Relaxed structures from a DFT study of gaseous Al(NMe2)2; name: bis(dimethylamido)aluminium

They can include metastable forms and fragments. An ion may have rearranged or come apart. Learned potentials proposed many of the starting structures.

The neutral form of Al(NMe2)2 (1 Al, 4 C, 12 H and 2 N atoms, doublet), relaxed in ωB97X-D3(BJ):
19
pbc="F F F"
Al -1.133 -0.543 -0.076
C 1.263 -0.095 -1.6
N -0.185 -0.203 -1.559
C -0.778 -0.098 -2.881
H 1.698 -0.261 -0.602
H 1.592 0.904 -1.95
H 1.705 -0.844 -2.285
H -0.39 -0.875 -3.569
H -0.568 0.886 -3.345
H -1.872 -0.214 -2.829
C 0.541 0.953 1.72
N -0.44 -0.099 1.517
C -0.875 -0.689 2.771
H 0.159 1.734 2.406
H 0.792 1.445 0.768
H 1.48 0.562 2.158
H -0.035 -1.174 3.307
H -1.308 0.068 3.454
H -1.645 -1.458 2.595

The cation of Al(NMe2)2 (1 Al, 4 C, 12 H and 2 N atoms, charge +1, singlet), relaxed in ωB97X-D3(BJ):
19
pbc="F F F"
Al -0.001 0.001 0
C 1.49 -0.521 -2.322
N 0.205 -0.176 -1.696
C -0.886 0.001 -2.666
H 2.281 -0.646 -1.565
H 1.803 0.276 -3.016
H 1.401 -1.465 -2.883
H -1.045 -0.928 -3.237
H -0.643 0.813 -3.371
H -1.831 0.258 -2.161
C -0.031 1.455 2.403
N -0.205 0.177 1.696
C -0.573 -0.935 2.585
H -0.967 1.742 2.909
H 0.243 2.262 1.706
H 0.767 1.368 3.158
H 0.21 -1.092 3.345
H -1.524 -0.718 3.096
H -0.694 -1.873 2.02

The anion of Al(NMe2)2 (1 Al, 4 C, 12 H and 2 N atoms, charge -1, singlet), relaxed in ωB97X-D3(BJ):
19
pbc="F F F"
Al 0.251 -1.242 -0.97
C -0.237 1.687 -0.744
N 0.552 0.599 -1.259
C 1.477 1.054 -2.264
H -0.739 2.262 -1.557
H 0.363 2.434 -0.169
H -1.026 1.31 -0.074
H 2.007 0.193 -2.71
H 2.252 1.747 -1.859
H 0.974 1.602 -3.096
C -0.045 -0.29 1.837
N -0.431 -1.199 0.79
C -1.23 -2.28 1.304
H 0.671 0.456 1.457
H 0.446 -0.817 2.689
H -0.906 0.267 2.279
H -0.726 -2.832 2.133
H -2.212 -1.94 1.71
H -1.441 -3.011 0.503
